Relaxed structures from a DFT study of gaseous Mo(MeCp)(CO); name: carbonyl(methylcyclopentadienyl)molybdenum

They can include metastable forms and fragments. An ion may have rearranged or come apart. Learned potentials proposed many of the starting structures.

The neutral form of Mo(MeCp)(CO) (7 C, 7 H, 1 Mo and 1 O atoms, doublet), relaxed in ωB97X-D3(BJ):
16
pbc="F F F"
Mo -0.732 1.13 0.979
C 0.943 -0.258 0.673
C 0.062 -0.336 -0.469
C 0.439 -0.093 -1.902
C -1.182 -0.862 0.013
C -1.079 -1.143 1.407
C 0.223 -0.745 1.815
H 1.991 0.037 0.646
H -0.441 0.191 -2.497
H 1.176 0.718 -1.982
H 0.876 -1.001 -2.35
H -2.067 -1.029 -0.605
H -1.855 -1.573 2.04
H 0.617 -0.809 2.831
C 0.174 2.552 0.035
O 0.855 3.22 -0.634

The cation of Mo(MeCp)(CO) (7 C, 7 H, 1 Mo and 1 O atoms, charge +1, triplet), relaxed in ωB97X-D3(BJ):
16
pbc="F F F"
Mo -0.754 1.352 -0.092
C -1.248 -0.879 0.255
C 0.099 -0.619 0.641
C 0.692 -0.814 2.003
C 0.798 -0.134 -0.514
C -0.137 -0.084 -1.617
C -1.401 -0.534 -1.116
H -2.038 -1.237 0.919
H 1.476 -0.07 2.21
H -0.073 -0.762 2.79
H 1.161 -1.81 2.055
H 1.865 0.085 -0.56
H 0.091 0.168 -2.652
H -2.326 -0.601 -1.693
C 0.507 2.68 -1.022
O 1.288 3.259 -1.607

The anion of Mo(MeCp)(CO) (7 C, 7 H, 1 Mo and 1 O atoms, charge -1, triplet), relaxed in ωB97X-D3(BJ):
16
pbc="F F F"
Mo -0.686 1.17 0.944
C 0.951 -0.284 0.664
C 0.057 -0.355 -0.475
C 0.44 -0.105 -1.907
C -1.179 -0.914 0
C -1.061 -1.166 1.397
C 0.247 -0.79 1.813
H 2.003 0.001 0.621
H -0.444 0.17 -2.502
H 1.151 0.732 -1.972
H 0.905 -0.996 -2.372
H -2.059 -1.118 -0.613
H -1.845 -1.568 2.042
H 0.648 -0.89 2.822
C 0.126 2.655 0.086
O 0.746 3.456 -0.548
